Relaxed structures: TlNbOF4

Films of TlNbOF4 with (100) faces were cut to different thicknesses. Each has the bulk's composition, and bare surfaces. Indices refer to the conventional cell of the ordered crystal (C2). The in-plane lattice was held at the bulk's, and all atoms relaxed.

TlNbOF4 (C2), relaxed in r2SCAN:
{"group": "C2", "cell": {"a": 12.109, "b": 3.994, "c": 7.788, "beta": 130.01}, "sites": [["F", "4c", 0.0001, 0.4832, 0.7487], ["F", "4c", 0.2054, 0.4741, 0.7051], ["Nb", "2b", 0, 0.542, 0.5], ["O", "2b", 0, 0.9854, 0.5], ["Tl", "2a", 0, 0.9862, 0]]}

The (100) surface of TlNbOF4 (C2), 4.6 Å film, relaxed in PBEsol:
7
Lattice="3.9759 0 0 0 7.7704 0 0 0 16.8069" pbc="T T F"
F 3.831 7.768 6.537
Nb 0.144 0.001 8.403
O 1.927 0.001 8.403
F 3.945 1.991 8.401
Tl 1.971 3.886 8.403
F 3.945 5.782 8.406
F 3.831 0.004 10.27

The (100) surface of TlNbOF4 (C2), 4.6 Å film, relaxed in r2SCAN:
7
Lattice="3.9937 0 0 0 7.788 0 0 0 16.8069" pbc="T T F"
F 3.848 0.004 6.536
Nb 0.155 0.001 8.403
O 1.929 0.001 8.403
F 3.96 1.989 8.406
Tl 1.983 3.895 8.403
F 3.96 5.801 8.401
F 3.848 7.786 10.27

The (100) surface of TlNbOF4 (C2), 9.3 Å film, relaxed in PBEsol:
14
Lattice="3.9759 0 0 0 7.7704 0 0 0 21.4326" pbc="T T F"
F 3.874 0.036 6.689
Tl 1.937 3.881 8.442
Nb 0.152 0 8.546
F 3.918 1.946 8.627
F 3.918 5.822 8.56
O 1.933 7.769 8.585
F 3.864 7.738 10.484
F 1.876 3.92 10.948
F 1.93 1.942 12.806
O 3.921 3.889 12.848
Nb 2.14 3.889 12.886
F 1.93 5.836 12.872
Tl 3.925 0.007 12.991
F 1.886 3.852 14.743

The (100) surface of TlNbOF4 (C2), 9.3 Å film, relaxed in r2SCAN:
14
Lattice="3.9937 0 0 0 7.788 0 0 0 21.4326" pbc="T T F"
F 3.889 0.052 6.825
Tl 1.954 3.878 8.329
F 3.933 5.838 8.674
Nb 0.162 7.787 8.685
O 1.934 7.787 8.718
F 3.934 1.947 8.767
F 3.876 7.743 10.623
F 1.879 3.942 10.81
F 1.937 1.95 12.665
Nb 2.159 3.898 12.748
O 3.931 3.898 12.714
F 1.937 5.847 12.758
Tl 3.951 0.019 13.104
F 1.892 3.845 14.608

The (100) surface of TlNbOF4 (C2), 13.9 Å film, relaxed in PBEsol:
21
Lattice="3.9759 0 0 0 7.7704 0 0 0 26.0582" pbc="T T F"
F 3.849 0.028 6.597
F 3.915 1.948 8.535
Tl 1.937 3.873 8.504
F 3.914 5.804 8.469
Nb 0.139 7.762 8.454
O 1.92 7.761 8.485
F 3.84 7.73 10.372
F 1.922 3.913 11.115
Tl 3.933 0.002 13.029
F 1.937 1.963 13.003
Nb 2.169 3.887 13.029
O 3.947 3.887 13.029
F 1.937 5.811 13.055
F 1.922 3.862 14.943
F 3.84 0.044 15.686
F 3.915 5.826 17.523
Nb 0.139 0.013 17.604
O 1.92 0.013 17.573
F 3.914 1.97 17.589
Tl 1.937 3.901 17.554
F 3.849 7.746 19.461

The (100) surface of TlNbOF4 (C2), 13.9 Å film, relaxed in r2SCAN:
21
Lattice="3.9937 0 0 0 7.788 0 0 0 26.0582" pbc="T T F"
F 3.851 0.028 6.604
Tl 1.939 3.883 8.484
F 3.919 5.823 8.487
Nb 0.138 7.78 8.461
O 1.91 7.78 8.489
F 3.919 1.948 8.555
F 3.838 7.746 10.379
F 1.954 3.916 11.111
Tl 3.982 0.002 13.029
F 1.968 1.973 13.008
Nb 2.214 3.896 13.029
O 3.983 3.896 13.029
F 1.968 5.819 13.05
F 1.954 3.876 14.947
F 3.838 0.046 15.68
F 3.919 5.844 17.504
Nb 0.138 0.012 17.597
O 1.91 0.012 17.569
F 3.919 1.969 17.571
Tl 1.939 3.908 17.574
F 3.851 7.764 19.454
